Relaxed structures from a DFT study of the fcc Ir(111) / 4 atomic planes of rock-salt TiC(001) / fcc Ir(111) junction

They can include metastable forms and reference structures, such as a clean host or a free molecule. Learned potentials proposed many of the starting structures, and made any amorphous part.

The stack (C44Ir152Ti44), relaxed in r2SCAN under constraints:
240
Lattice="9.7608 0 0 2.9785 10.5139 0 0 0 42" pbc="T T F"
Ir 1.593 0.566 6.5
Ir 4.219 1.223 6.5
Ir 6.846 1.88 6.5
Ir 9.472 2.537 6.5
Ir 2.338 3.194 6.5
Ir 4.964 3.851 6.5
Ir 7.59 4.508 6.5
Ir 10.217 5.165 6.5
Ir 3.082 5.823 6.5
Ir 5.709 6.48 6.5
Ir 8.335 7.137 6.5
Ir 10.961 7.794 6.5
Ir 3.827 8.451 6.5
Ir 6.453 9.108 6.5
Ir 9.079 9.765 6.5
Ir 11.706 10.422 6.5
Ir 3.098 0.124 8.719
Ir 5.724 0.781 8.719
Ir 8.35 1.438 8.719
Ir 1.216 2.095 8.719
Ir 3.842 2.752 8.719
Ir 6.469 3.409 8.719
Ir 9.095 4.067 8.719
Ir 1.961 4.724 8.719
Ir 4.587 5.381 8.719
Ir 7.213 6.038 8.719
Ir 9.84 6.695 8.719
Ir 2.705 7.352 8.719
Ir 5.332 8.009 8.719
Ir 7.958 8.666 8.719
Ir 10.584 9.324 8.719
Ir 3.45 9.981 8.719
Ir 7.228 0.33 10.92
Ir 9.854 0.995 10.93
Ir 2.725 1.641 10.926
Ir 5.358 2.289 10.899
Ir 7.995 2.964 10.902
Ir 10.616 3.635 10.897
Ir 3.466 4.304 10.863
Ir 6.083 4.967 10.881
Ir 8.711 5.607 10.902
Ir 11.327 6.255 10.915
Ir 4.205 6.916 10.918
Ir 6.84 7.567 10.926
Ir 9.466 8.221 10.933
Ir 12.085 8.88 10.947
Ir 4.952 9.535 10.944
Ir 7.577 10.187 10.936
Ir 4.97 3.831 12.946
Ir 2.376 3.187 13.039
Ir 7.533 4.476 13.037
Ir 9.551 2.529 13.13
Ir 10.137 5.116 13.115
Ir 1.615 0.553 13.24
Ir 4.254 1.162 13.199
Ir 6.889 1.871 13.179
Ir 3.038 5.799 13.161
Ir 5.695 6.503 13.186
Ir 8.34 7.121 13.229
Ir 10.967 7.772 13.165
Ir 3.807 8.447 13.164
Ir 6.462 9.108 13.186
Ir 9.107 9.773 13.163
Ir 11.725 10.437 13.175
Ir 6.225 3.558 15.184
Ir 3.722 4.121 15.175
Ir 8.35 5.158 15.344
Ir 3.011 0.051 15.383
Ir 5.876 0.81 15.374
Ir 8.568 1.738 15.379
Ir 1.589 2.524 15.356
Ir 11.115 5.944 15.362
Ir 4.051 6.862 15.356
Ir 6.935 7.635 15.373
Ir 9.719 8.475 15.373
Ir 3.211 9.744 15.378
C 4.965 3.84 16.942
Ti 3.963 1.923 17.278
C 1.985 2.867 17.316
Ti 9.847 3.836 17.343
C 7.95 4.812 17.303
Ti 5.972 5.755 17.271
C 4.027 6.742 17.342
C 6.934 7.671 17.35
C 3 0.01 17.365
Ti 1.025 0.948 17.414
C 5.907 0.94 17.362
C 8.829 1.904 17.372
Ti 6.954 2.82 17.442
Ti 2.979 4.853 17.433
C 10.866 5.775 17.352
Ti 8.913 6.734 17.393
Ti 11.829 7.7 17.371
Ti 5.004 8.632 17.384
C 9.873 8.619 17.351
C 3.041 9.576 17.353
Ti 7.908 9.564 17.396
Ti 10.846 10.495 17.376
C 3.983 1.943 19.442
C 5.954 5.736 19.427
Ti 2.996 0.023 19.509
C 7.873 0.011 19.511
C 1.049 0.97 19.502
Ti 5.909 0.97 19.484
Ti 8.87 1.923 19.506
Ti 2.034 2.881 19.472
C 6.903 2.887 19.49
Ti 4.968 3.839 19.527
C 9.846 3.838 19.47
C 3.033 4.793 19.481
Ti 7.902 4.798 19.464
Ti 10.827 5.76 19.491
Ti 4.02 6.712 19.487
C 8.888 6.712 19.489
Ti 6.939 7.658 19.492
C 11.819 7.67 19.48
C 4.991 8.619 19.481
Ti 9.867 8.618 19.511
Ti 3.043 9.571 19.497
C 7.917 9.574 19.487
Ti 7.874 0.018 21.598
C 5.941 0.97 21.638
Ti 3.974 1.935 21.623
C 2.034 2.887 21.628
Ti 6.935 2.887 21.644
C 4.971 3.847 21.616
Ti 9.848 3.834 21.617
Ti 3.018 4.8 21.626
C 7.906 4.796 21.634
Ti 5.955 5.753 21.609
C 10.831 5.751 21.637
C 4.004 6.7 21.635
Ti 8.884 6.712 21.625
C 6.934 7.658 21.625
Ti 11.803 7.658 21.629
Ti 4.995 8.611 21.626
C 3.028 9.578 21.639
C 2.996 0.019 21.655
Ti 1.049 0.976 21.657
C 8.86 1.914 21.689
C 9.868 8.634 21.688
Ti 7.921 9.573 21.656
Ti 5.887 1.031 23.688
Ti 2.061 2.91 23.718
Ti 7.915 4.809 23.728
Ti 10.82 5.742 23.734
Ti 3.997 6.672 23.745
Ti 6.913 7.637 23.72
Ti 3.08 9.51 23.684
Ti 2.996 0.017 23.781
C 1.098 0.99 23.823
C 4.015 1.953 23.762
C 6.937 2.92 23.774
C 9.843 3.848 23.769
Ti 4.979 3.878 23.752
C 3.022 4.796 23.776
C 5.951 5.753 23.763
C 8.889 6.7 23.76
C 11.796 7.631 23.766
C 4.957 8.595 23.761
Ti 9.85 8.614 23.845
C 7.873 9.558 23.805
Ti 8.88 1.933 23.852
C 7.873 0.019 24.181
Ir 9.848 3.816 25.747
Ir 2.864 4.645 25.75
Ir 6.117 5.912 25.742
Ir 8.902 6.743 25.741
Ir 4.701 8.425 25.75
Ir 1.5 1.344 25.781
Ir 4.27 2.12 25.755
Ir 6.958 3.046 25.758
Ir 11.763 7.507 25.755
Ir 7.48 9.223 25.766
Ir 6.635 0.306 25.948
Ir 12.117 10.258 25.939
Ir 8.61 2.685 27.934
Ir 1.494 3.302 27.89
Ir 9.377 5.287 27.936
Ir 4.88 6.618 27.946
Ir 7.509 7.248 27.885
Ir 10.147 7.857 27.923
Ir 3.022 8.565 27.944
Ir 3.292 1.297 28.006
Ir 5.954 1.98 27.959
Ir 4.123 3.953 27.956
Ir 6.723 4.627 27.958
Ir 2.262 5.954 27.957
Ir 5.684 9.224 27.993
Ir 0.688 0.656 28.085
Ir 8.27 9.881 28.083
Ir 7.885 0.011 28.176
Ir 8.998 1.148 30.239
Ir 1.866 1.787 30.218
Ir 4.481 2.435 30.205
Ir 7.121 3.096 30.202
Ir 9.755 3.747 30.195
Ir 2.621 4.402 30.187
Ir 5.24 5.06 30.175
Ir 7.868 5.715 30.177
Ir 10.493 6.367 30.185
Ir 3.361 7.024 30.201
Ir 5.987 7.689 30.191
Ir 8.619 8.335 30.195
Ir 11.251 8.983 30.222
Ir 4.128 9.659 30.219
Ir 6.749 10.329 30.224
Ir 6.381 0.485 30.258
Ir 2.25 0.247 32.402
Ir 4.876 0.904 32.402
Ir 7.502 1.561 32.402
Ir 10.129 2.218 32.402
Ir 2.994 2.876 32.402
Ir 5.621 3.533 32.402
Ir 8.247 4.19 32.402
Ir 10.873 4.847 32.402
Ir 3.739 5.504 32.402
Ir 6.365 6.161 32.402
Ir 8.992 6.818 32.402
Ir 11.618 7.475 32.402
Ir 4.484 8.132 32.402
Ir 7.11 8.79 32.402
Ir 9.736 9.447 32.402
Ir 12.363 10.104 32.402
Ir 7.879 0.032 34.62
Ir 0.745 0.689 34.62
Ir 3.371 1.346 34.62
Ir 5.998 2.003 34.62
Ir 8.624 2.66 34.62
Ir 1.49 3.317 34.62
Ir 4.116 3.974 34.62
Ir 6.742 4.632 34.62
Ir 9.369 5.289 34.62
Ir 2.234 5.946 34.62
Ir 4.861 6.603 34.62
Ir 7.487 7.26 34.62
Ir 10.113 7.917 34.62
Ir 2.979 8.574 34.62
Ir 5.605 9.231 34.62
Ir 8.232 9.888 34.62

The stack (C44Ir152Ti44), relaxed in r2SCAN under constraints:
240
Lattice="9.7608 0 0 2.9785 10.5139 0 0 0 42" pbc="T T F"
Ir 1.593 0.566 6.5
Ir 4.219 1.223 6.5
Ir 6.846 1.88 6.5
Ir 9.472 2.537 6.5
Ir 2.338 3.194 6.5
Ir 4.964 3.851 6.5
Ir 7.59 4.508 6.5
Ir 10.217 5.165 6.5
Ir 3.082 5.823 6.5
Ir 5.709 6.48 6.5
Ir 8.335 7.137 6.5
Ir 10.961 7.794 6.5
Ir 3.827 8.451 6.5
Ir 6.453 9.108 6.5
Ir 9.079 9.765 6.5
Ir 11.706 10.422 6.5
Ir 3.098 0.124 8.719
Ir 5.724 0.781 8.719
Ir 8.35 1.438 8.719
Ir 1.216 2.095 8.719
Ir 3.842 2.752 8.719
Ir 6.469 3.409 8.719
Ir 9.095 4.067 8.719
Ir 1.961 4.724 8.719
Ir 4.587 5.381 8.719
Ir 7.213 6.038 8.719
Ir 9.84 6.695 8.719
Ir 2.705 7.352 8.719
Ir 5.332 8.009 8.719
Ir 7.958 8.666 8.719
Ir 10.584 9.324 8.719
Ir 3.45 9.981 8.719
Ir 7.225 0.337 10.946
Ir 9.853 0.993 10.944
Ir 2.716 1.644 10.936
Ir 5.346 2.301 10.92
Ir 7.973 2.966 10.931
Ir 10.604 3.612 10.927
Ir 3.476 4.26 10.899
Ir 6.113 4.935 10.902
Ir 8.734 5.606 10.897
Ir 11.344 6.276 10.862
Ir 4.201 6.939 10.881
Ir 6.83 7.578 10.902
Ir 9.445 8.226 10.915
Ir 12.084 8.887 10.918
Ir 4.958 9.538 10.926
Ir 7.584 10.193 10.934
Ir 3.088 5.802 12.945
Ir 10.255 5.16 13.038
Ir 5.65 6.447 13.036
Ir 7.669 4.501 13.129
Ir 8.255 7.088 13.115
Ir 1.602 0.565 13.185
Ir 4.247 1.231 13.164
Ir 6.864 1.895 13.176
Ir 9.493 2.525 13.24
Ir 2.373 3.134 13.198
Ir 5.006 3.842 13.179
Ir 10.917 7.771 13.162
Ir 3.813 8.476 13.187
Ir 6.457 9.094 13.23
Ir 9.085 9.745 13.166
Ir 11.686 10.42 13.164
Ir 4.341 5.535 15.184
Ir 1.841 6.095 15.174
Ir 6.462 7.14 15.34
Ir 8.108 1.193 15.38
Ir 1.131 2.02 15.385
Ir 3.992 2.782 15.376
Ir 6.686 3.701 15.374
Ir 9.469 4.494 15.353
Ir 9.232 7.921 15.361
Ir 11.926 8.838 15.357
Ir 5.057 9.613 15.38
Ir 7.835 10.447 15.378
C 3.081 5.814 16.951
Ti 2.081 3.896 17.273
C 9.863 4.839 17.311
Ti 7.964 5.81 17.336
C 6.067 6.786 17.297
Ti 4.089 7.73 17.266
C 8.983 7.748 17.349
C 11.905 8.716 17.343
Ti 0.141 0.088 17.392
C 5.012 0.075 17.355
Ti 3.047 1.022 17.392
C 7.94 1.032 17.359
Ti 5.985 1.949 17.381
C 1.117 1.981 17.364
C 4.024 2.911 17.366
Ti 8.903 2.916 17.406
C 6.946 3.872 17.36
Ti 5.069 4.788 17.433
Ti 10.858 6.827 17.43
Ti 7.03 8.707 17.399
C 5.051 9.644 17.361
Ti 9.947 9.673 17.376
C 2.101 3.916 19.434
C 4.073 7.713 19.429
C 0.129 0.078 19.489
Ti 5.011 0.074 19.5
C 3.057 1.032 19.508
Ti 7.943 1.027 19.519
Ti 1.109 1.997 19.488
C 5.99 1.978 19.511
Ti 4.028 2.943 19.488
C 8.927 2.939 19.495
Ti 6.982 3.89 19.486
C 5.017 4.857 19.482
Ti 9.914 4.853 19.465
Ti 3.087 5.815 19.508
C 7.963 5.81 19.458
Ti 6.017 6.77 19.457
C 10.914 6.766 19.475
Ti 8.946 7.735 19.49
C 7.004 8.683 19.491
Ti 11.901 8.687 19.489
Ti 5.052 9.629 19.499
C 9.937 9.642 19.489
Ti 3.063 1.034 21.614
C 1.127 1.989 21.624
Ti 5.981 1.979 21.618
Ti 8.917 2.947 21.633
Ti 2.106 3.91 21.61
C 6.971 3.887 21.628
Ti 5.035 4.851 21.621
C 9.915 4.861 21.623
C 3.092 5.819 21.599
Ti 7.972 5.812 21.59
C 6.021 6.77 21.622
Ti 10.899 6.769 21.616
Ti 4.08 7.735 21.61
C 8.952 7.714 21.633
Ti 6.99 8.675 21.625
C 11.887 8.678 21.627
Ti 9.938 9.63 21.637
Ti 0.129 0.073 21.656
C 4.998 0.084 21.673
C 7.925 1.034 21.691
C 4.049 2.931 21.679
C 5.058 9.648 21.679
Ti 1.082 2.041 23.667
Ti 6.998 3.942 23.692
C 2.123 3.956 23.747
C 5.04 4.878 23.749
Ti 9.931 4.886 23.733
Ti 3.111 5.843 23.719
Ti 6.021 6.763 23.71
C 4.091 7.72 23.743
Ti 8.953 7.663 23.733
Ti 11.877 8.646 23.722
C 0.087 0.057 23.799
Ti 7.952 1.016 23.825
Ti 4.022 3.019 23.805
C 8.965 2.965 23.77
C 7.967 5.795 23.764
C 10.908 6.763 23.751
C 6.993 8.639 23.781
Ti 5.038 9.626 23.837
C 9.915 9.594 23.793
Ti 8.011 10.463 23.753
C 3.034 1.052 24.149
C 5.97 1.969 24.126
Ir 4.526 1.315 25.742
Ir 2.225 4.112 25.743
Ir 5.103 4.907 25.739
Ir 11.108 6.888 25.73
Ir 4.16 7.752 25.73
Ir 9.393 3.117 25.75
Ir 7.842 5.622 25.753
Ir 7.028 8.508 25.761
Ir 9.758 9.33 25.772
Ir 12.493 10.245 25.768
Ir 1.894 1.346 25.929
Ir 6.755 2.675 25.901
Ir 3.92 3.723 27.912
Ir 6.562 4.409 27.936
Ir 4.683 6.344 27.947
Ir 2.825 8.299 27.893
Ir 5.471 8.912 27.897
Ir 8.107 9.596 27.919
Ir 8.394 2.346 28.019
Ir 1.283 3.032 27.959
Ir 9.202 5.011 27.952
Ir 2.05 5.668 27.955
Ir 7.348 6.997 27.959
Ir 9.962 7.654 27.956
Ir 10.75 10.266 27.965
Ir 0.608 0.407 28.063
Ir 3.252 1.032 28.07
Ir 5.803 1.695 28.059
Ir 6.223 0.194 30.199
Ir 8.852 0.858 30.213
Ir 1.717 1.521 30.229
Ir 4.329 2.173 30.206
Ir 6.949 2.834 30.219
Ir 9.575 3.477 30.196
Ir 2.448 4.131 30.194
Ir 5.066 4.788 30.188
Ir 7.707 5.444 30.189
Ir 10.326 6.097 30.177
Ir 3.188 6.758 30.171
Ir 5.816 7.418 30.179
Ir 8.444 8.076 30.19
Ir 11.071 8.734 30.187
Ir 3.94 9.383 30.183
Ir 6.57 10.037 30.186
Ir 4.707 0.634 32.388
Ir 7.333 1.291 32.388
Ir 9.96 1.948 32.388
Ir 2.825 2.606 32.388
Ir 5.452 3.263 32.388
Ir 8.078 3.92 32.388
Ir 10.704 4.577 32.388
Ir 3.57 5.234 32.388
Ir 6.196 5.891 32.388
Ir 8.823 6.548 32.388
Ir 11.449 7.205 32.388
Ir 4.315 7.862 32.388
Ir 6.941 8.52 32.388
Ir 9.567 9.177 32.388
Ir 12.194 9.834 32.388
Ir 5.059 10.491 32.388
Ir 0.576 0.419 34.607
Ir 3.202 1.076 34.607
Ir 5.829 1.733 34.607
Ir 8.455 2.39 34.607
Ir 1.321 3.047 34.607
Ir 3.947 3.704 34.607
Ir 6.573 4.362 34.607
Ir 9.2 5.019 34.607
Ir 2.065 5.676 34.607
Ir 4.692 6.333 34.607
Ir 7.318 6.99 34.607
Ir 9.944 7.647 34.607
Ir 2.81 8.304 34.607
Ir 5.436 8.961 34.607
Ir 8.063 9.618 34.607
Ir 10.689 10.276 34.607

The stack (C44Ir152Ti44), relaxed in r2SCAN under constraints:
240
Lattice="9.7608 0 0 2.9785 10.5139 0 0 0 42" pbc="T T F"
Ir 1.593 0.566 6.5
Ir 4.219 1.223 6.5
Ir 6.846 1.88 6.5
Ir 9.472 2.537 6.5
Ir 2.338 3.194 6.5
Ir 4.964 3.851 6.5
Ir 7.59 4.508 6.5
Ir 10.217 5.165 6.5
Ir 3.082 5.823 6.5
Ir 5.709 6.48 6.5
Ir 8.335 7.137 6.5
Ir 10.961 7.794 6.5
Ir 3.827 8.451 6.5
Ir 6.453 9.108 6.5
Ir 9.079 9.765 6.5
Ir 11.706 10.422 6.5
Ir 3.098 0.124 8.719
Ir 5.724 0.781 8.719
Ir 8.35 1.438 8.719
Ir 1.216 2.095 8.719
Ir 3.842 2.752 8.719
Ir 6.469 3.409 8.719
Ir 9.095 4.067 8.719
Ir 1.961 4.724 8.719
Ir 4.587 5.381 8.719
Ir 7.213 6.038 8.719
Ir 9.84 6.695 8.719
Ir 2.705 7.352 8.719
Ir 5.332 8.009 8.719
Ir 7.958 8.666 8.719
Ir 10.584 9.324 8.719
Ir 3.45 9.981 8.719
Ir 7.226 0.339 10.936
Ir 9.861 0.983 10.918
Ir 2.721 1.647 10.932
Ir 5.344 2.305 10.917
Ir 7.972 2.967 10.922
Ir 10.609 3.619 10.92
Ir 3.47 4.279 10.916
Ir 6.103 4.939 10.894
Ir 8.723 5.616 10.893
Ir 11.335 6.272 10.9
Ir 4.195 6.938 10.898
Ir 6.827 7.576 10.904
Ir 9.448 8.228 10.91
Ir 12.086 8.887 10.915
Ir 4.959 9.537 10.922
Ir 7.581 10.19 10.928
Ir 5.656 6.441 13.042
Ir 7.663 4.492 13.095
Ir 10.244 5.169 13.065
Ir 3.033 5.824 13.054
Ir 8.279 7.093 13.127
Ir 9.094 9.758 13.138
Ir 1.621 0.553 13.156
Ir 4.251 1.232 13.153
Ir 6.87 1.873 13.16
Ir 9.524 2.473 13.179
Ir 2.39 3.143 13.206
Ir 5.004 3.842 13.164
Ir 10.934 7.766 13.175
Ir 3.817 8.459 13.191
Ir 6.471 9.088 13.2
Ir 11.689 10.428 13.151
Ir 9.274 4.159 15.224
Ir 4.418 5.528 15.197
Ir 6.541 7.149 15.32
Ir 9.272 8.066 15.315
Ir 12.017 8.861 15.323
Ir 4.97 0.005 15.372
Ir 8.25 1.336 15.357
Ir 1.213 1.967 15.378
Ir 4.064 2.755 15.377
Ir 6.642 3.774 15.371
Ir 1.782 5.468 15.383
Ir 5.125 9.636 15.364
C 10.092 4.889 16.987
C 3.265 5.811 16.973
C 5.162 0.111 17.35
C 8.103 1.082 17.34
Ti 2.284 3.838 17.335
Ti 8.107 5.846 17.278
C 6.218 6.813 17.29
Ti 11.034 6.904 17.336
Ti 4.244 7.751 17.264
C 9.13 7.786 17.289
C 12.05 8.741 17.297
C 5.19 9.665 17.343
Ti 0.282 0.112 17.381
Ti 3.193 1.028 17.397
C 1.267 1.991 17.379
Ti 6.137 1.99 17.377
C 4.183 2.914 17.377
C 7.096 3.906 17.358
Ti 7.17 8.74 17.366
Ti 10.096 9.724 17.358
Ti 9.082 2.934 17.45
Ti 5.215 4.824 17.457
C 8.137 5.831 19.417
Ti 6.178 6.795 19.443
C 11.063 6.781 19.422
C 4.223 7.733 19.411
Ti 9.107 7.748 19.449
C 0.283 0.099 19.475
Ti 5.167 0.098 19.49
C 3.214 1.051 19.511
Ti 8.099 1.055 19.495
Ti 1.271 2.016 19.518
C 6.151 2.009 19.507
Ti 4.195 2.958 19.5
C 9.097 2.982 19.504
C 2.255 3.933 19.457
Ti 7.15 3.925 19.49
C 5.179 4.88 19.497
Ti 10.083 4.886 19.5
Ti 3.237 5.829 19.493
C 7.161 8.705 19.462
Ti 12.05 8.705 19.469
Ti 5.206 9.65 19.47
C 10.093 9.666 19.455
Ti 0.297 0.099 21.621
Ti 3.23 1.064 21.62
C 8.09 1.061 21.613
Ti 6.148 2.011 21.606
Ti 2.26 3.927 21.641
Ti 5.204 4.88 21.629
C 10.072 4.885 21.599
C 3.244 5.843 21.603
Ti 8.114 5.83 21.595
C 6.177 6.787 21.605
Ti 11.053 6.795 21.598
Ti 4.224 7.746 21.578
C 9.104 7.738 21.596
Ti 7.16 8.698 21.585
C 12.039 8.696 21.604
Ti 10.085 9.641 21.597
C 5.217 9.666 21.607
C 5.162 0.109 21.659
C 1.289 2.014 21.687
C 4.212 2.96 21.673
Ti 9.088 2.975 21.661
C 7.132 3.911 21.677
Ti 8.126 0.998 23.649
Ti 10.079 4.921 23.714
C 8.1 5.842 23.739
Ti 3.244 5.9 23.721
Ti 6.173 6.801 23.698
C 11.049 6.801 23.736
Ti 9.083 7.716 23.695
C 4.228 7.766 23.738
C 7.155 8.677 23.724
Ti 12.025 8.675 23.718
Ti 5.203 9.616 23.662
C 10.072 9.601 23.728
Ti 5.194 0.011 23.771
C 0.246 0.08 23.752
Ti 1.26 2.029 23.822
C 9.129 2.994 23.806
Ti 4.183 3.086 23.764
Ti 7.154 3.933 23.824
C 2.278 3.967 23.794
C 5.2 4.92 23.789
C 3.243 1.068 24.101
C 6.177 1.993 24.13
Ir 4.699 1.651 25.712
Ir 8.035 5.818 25.723
Ir 10.859 6.695 25.715
Ir 4.366 7.981 25.731
Ir 7.097 8.655 25.721
Ir 9.953 9.445 25.726
Ir 12.541 10.447 25.733
Ir 9.453 3.339 25.772
Ir 2.423 4.246 25.771
Ir 5.157 5.066 25.763
Ir 2.43 0.356 25.872
Ir 7.332 1.711 25.899
Ir 7.918 0.021 27.93
Ir 4.087 3.945 27.913
Ir 6.729 4.639 27.897
Ir 9.385 5.268 27.887
Ir 7.513 7.245 27.936
Ir 10.142 7.923 27.938
Ir 3.002 8.567 27.93
Ir 5.651 9.164 27.909
Ir 8.281 9.834 27.887
Ir 0.817 0.67 27.999
Ir 3.399 1.346 28.031
Ir 5.947 2.003 28.04
Ir 1.433 3.271 27.962
Ir 2.246 5.937 27.952
Ir 4.841 6.606 27.951
Ir 8.571 2.621 28.051
Ir 6.383 0.457 30.176
Ir 9.016 1.118 30.198
Ir 1.876 1.794 30.2
Ir 4.489 2.45 30.193
Ir 7.11 3.116 30.194
Ir 9.742 3.755 30.186
Ir 2.602 4.406 30.18
Ir 5.239 5.063 30.176
Ir 7.873 5.714 30.169
Ir 10.495 6.368 30.164
Ir 3.356 7.03 30.158
Ir 5.992 7.675 30.174
Ir 8.613 8.338 30.16
Ir 11.236 8.996 30.174
Ir 4.103 9.659 30.171
Ir 6.739 10.309 30.17
Ir 2.248 0.244 32.372
Ir 4.874 0.902 32.372
Ir 7.501 1.559 32.372
Ir 10.127 2.216 32.372
Ir 2.993 2.873 32.372
Ir 5.619 3.53 32.372
Ir 8.245 4.187 32.372
Ir 10.872 4.844 32.372
Ir 3.737 5.501 32.372
Ir 6.364 6.158 32.372
Ir 8.99 6.816 32.372
Ir 11.616 7.473 32.372
Ir 4.482 8.13 32.372
Ir 7.108 8.787 32.372
Ir 9.735 9.444 32.372
Ir 12.361 10.101 32.372
Ir 7.878 0.029 34.591
Ir 0.743 0.686 34.591
Ir 3.37 1.343 34.591
Ir 5.996 2 34.591
Ir 8.622 2.658 34.591
Ir 1.488 3.315 34.591
Ir 4.114 3.972 34.591
Ir 6.741 4.629 34.591
Ir 9.367 5.286 34.591
Ir 2.233 5.943 34.591
Ir 4.859 6.6 34.591
Ir 7.485 7.257 34.591
Ir 10.112 7.914 34.591
Ir 2.977 8.572 34.591
Ir 5.604 9.229 34.591
Ir 8.23 9.886 34.591
